Relaxed point defects in Mg3Te2Se (Cc)

Each is one defect in a periodic cell, named by the atoms that it adds and removes. Nearby atoms may have rearranged, and its site needn't be the most stable one. Unless it was free, the lattice is the bulk crystal's, which may come from another functional.

One interstitial K atom (KMg24Se8Te16, charge -1), relaxed in r2SCAN+rVV10:
49
Lattice="-6.3751 6.6507 7.2232 -6.3751 -6.6507 7.2232 8.9692 -6.6507 7.2311" pbc="T T T"
Mg -1.236 -0.913 3.618
Mg 2.269 -3.057 3.93
Se -2.537 1.133 4.492
Te -2.472 -3.211 4.556
Te 1.334 -0.629 4.631
Mg -2.536 1.01 7.022
Mg 1.289 -5.592 7.252
Mg -2.425 -3.36 7.34
Mg -6.384 3.45 7.341
Mg -6.154 -1.162 7.35
Mg 1.505 -0.981 7.377
Se -3.669 -1.149 7.975
Te -3.83 -5.627 8.121
Te 3.903 -5.555 8.227
Te 0.215 -3.252 8.212
Te 0.006 1.199 8.303
Te -3.768 3.295 8.266
Mg -2.905 -2.434 10.261
K -2.929 0.761 10.309
Mg 0.022 -7.695 10.859
Mg -3.37 -5.149 10.889
Mg -0.226 -3.599 10.941
Mg -7.662 -3.402 10.937
Mg 3.971 -5.524 10.981
Mg -7.515 1.143 11.009
Mg 0.33 1.201 11.111
Te -1.325 -9.918 11.849
Te 2.623 -7.798 11.812
Te 2.536 -3.329 11.818
Te -8.942 -1.107 11.798
Te -5.147 -3.023 11.885
Se -1.1 -5.762 12.029
Te -0.914 -1.098 12.007
Se -5.259 1.481 12.01
Mg 2.564 -12.372 14.421
Mg -1.297 -9.829 14.623
Mg -1.175 -5.719 14.566
Mg -5.157 -3.104 14.601
Mg -8.728 -1.144 14.558
Mg -1.041 -1.153 14.725
Te 1.365 -10.043 15.392
Te -2.502 -3.413 15.421
Se -2.472 -7.718 15.521
Te 1.442 -5.571 15.475
Se 1.405 -1.099 15.503
Se -6.327 -0.99 15.501
Mg -2.582 -7.692 18.102
Mg -2.474 -3.437 18.182
Se -3.639 -5.546 19.071

One interstitial K atom (KMg24Se8Te16, atomic moments summing to 0.3 μB), relaxed in r2SCAN+rVV10:
49
Lattice="-6.3751 6.6507 7.2232 -6.3751 -6.6507 7.2232 8.9692 -6.6507 7.2311" pbc="T T T"
Mg -1.254 -0.878 3.559
Mg 2.328 -3.053 3.95
Te -2.549 -3.207 4.315
Se -2.466 1.167 4.529
Te 1.264 -0.698 4.722
Mg -2.451 -3.354 7.004
Mg -2.519 1.006 7.07
Mg 1.203 -5.59 7.348
Mg -6.131 -1.192 7.336
Mg -6.374 3.462 7.415
Mg 1.432 -1.019 7.485
Se -3.613 -1.215 7.925
Te 3.862 -5.558 8.209
Te -3.778 -5.504 8.209
Te 0.002 1.229 8.3
Te -3.768 3.27 8.339
Te 0.017 -3.258 8.366
Mg -2.65 -2.584 10.034
K -3.203 0.57 10.459
Mg -0.032 -7.706 10.867
Mg 4.067 -5.555 10.961
Mg -3.566 -5.23 11.036
Mg -7.577 -3.366 10.954
Mg -7.507 1.132 10.965
Mg 0.157 -3.641 11.139
Mg 0.294 1.147 11.081
Te 2.589 -7.744 11.806
Te -4.996 -2.885 11.776
Te -1.316 -9.969 11.87
Se -1.165 -5.683 11.948
Te 2.775 -3.3 11.883
Te -0.912 -1.21 11.933
Te -8.885 -1.09 11.863
Se -5.383 1.667 12.153
Mg 2.61 -12.313 14.434
Mg -1.196 -5.727 14.515
Mg -5.144 -3.096 14.522
Mg -1.302 -9.837 14.643
Mg -8.774 -1.119 14.632
Mg -1.067 -1.153 14.678
Te 1.358 -10.027 15.414
Te 1.442 -5.597 15.43
Te -2.516 -3.418 15.366
Se 1.398 -1.047 15.445
Se -2.498 -7.72 15.506
Se -6.353 -1.035 15.508
Mg -2.493 -7.61 18.086
Mg -2.608 -3.407 18.117
Se -3.668 -5.537 19.076

One interstitial K atom (KMg48Se16Te32, charge +1), relaxed in r2SCAN+rVV10:
97
Lattice="5.0781 0 -14.4503 -15.3443 0 -0.0079 -7.6722 13.3014 -0.0039" pbc="T T T"
Mg -6.453 3.479 -14.294
Mg 1.214 3.454 -14.296
Mg -10.074 5.49 -14.306
Mg -2.454 5.527 -14.303
Mg -2.684 10.134 -14.324
Mg -10.27 10.153 -14.307
Mg -13.93 12.232 -14.32
Mg -6.281 12.185 -14.293
Te -11.461 7.764 -13.48
Te -3.84 7.769 -13.457
Te -7.651 9.915 -13.45
Te -15.379 9.987 -13.486
Te -7.684 1.135 -13.45
Te -0.015 1.12 -13.441
Te -11.503 3.27 -13.446
Te -3.82 3.263 -13.447
Se -7.656 5.589 -13.438
Se -0.008 5.576 -13.426
Se -11.51 12.236 -13.438
Se -3.848 12.251 -13.446
K -14.063 7.733 -11.642
Mg -7.665 5.654 -10.852
Mg -3.95 12.347 -10.867
Mg -11.55 12.329 -10.85
Mg 0.13 1.018 -10.683
Mg -7.54 1.183 -10.689
Mg -11.548 3.136 -10.684
Mg -3.973 3.132 -10.692
Mg -0.24 5.354 -10.72
Mg -3.712 7.76 -10.69
Mg -7.683 9.83 -10.688
Mg -11.171 7.748 -10.579
Mg -15.594 10.102 -10.591
Se -5.136 1.024 -9.811
Se 2.539 1.067 -9.808
Te -8.933 3.415 -9.825
Te -12.791 5.467 -9.791
Te -5.08 5.516 -9.835
Se -8.808 7.7 -9.768
Se -1.26 7.699 -9.845
Te -12.799 10.049 -9.808
Te -5.064 10.028 -9.838
Te -8.969 12.119 -9.823
Te -16.739 12.374 -9.759
Te -1.378 3.148 -9.73
Mg -12.832 0.969 -7.219
Mg -5.163 0.968 -7.213
Mg -16.656 7.616 -7.238
Mg -8.969 7.617 -7.175
Mg -9.001 3.479 -7.052
Mg -4.976 5.515 -7.061
Mg -5.165 10.133 -7.067
Mg -1.353 3.422 -6.967
Mg -12.648 5.513 -7.006
Mg -12.85 10.123 -7.02
Mg -16.498 12.224 -6.989
Mg -8.814 12.166 -7.048
Te -17.865 9.923 -6.269
Te -2.574 1.072 -6.18
Te -10.243 1.153 -6.194
Te -14.051 3.258 -6.209
Te -6.369 3.266 -6.221
Se -10.211 5.586 -6.196
Se -2.536 5.578 -6.235
Te -14.063 7.761 -6.226
Te -6.363 7.77 -6.244
Te -10.213 9.908 -6.223
Se -14.057 12.238 -6.198
Se -6.379 12.233 -6.213
Mg -2.577 5.64 -3.653
Mg -10.272 5.671 -3.605
Mg -14.105 12.326 -3.606
Mg -6.433 12.331 -3.621
Mg -6.443 3.167 -3.453
Mg -13.927 7.763 -3.45
Mg -6.305 7.767 -3.486
Mg -10.298 9.826 -3.454
Mg -17.935 9.863 -3.508
Mg -10.089 1.132 -3.43
Mg -2.42 1.1 -3.416
Mg -14.118 3.17 -3.441
Se -3.824 7.72 -2.751
Se -7.653 1.06 -2.592
Se 0.019 1.057 -2.589
Te -11.489 3.384 -2.602
Te -3.809 3.378 -2.608
Te -15.339 5.526 -2.618
Te -7.664 5.52 -2.615
Se -11.495 7.709 -2.604
Te -15.321 10.025 -2.618
Te -7.659 10.035 -2.63
Te -19.173 12.183 -2.631
Te -11.512 12.169 -2.602
Mg -19.203 7.636 -0.253
Mg -15.362 0.978 -0.012
Mg -7.689 0.97 -0.005
Mg -11.522 7.622 -0.016
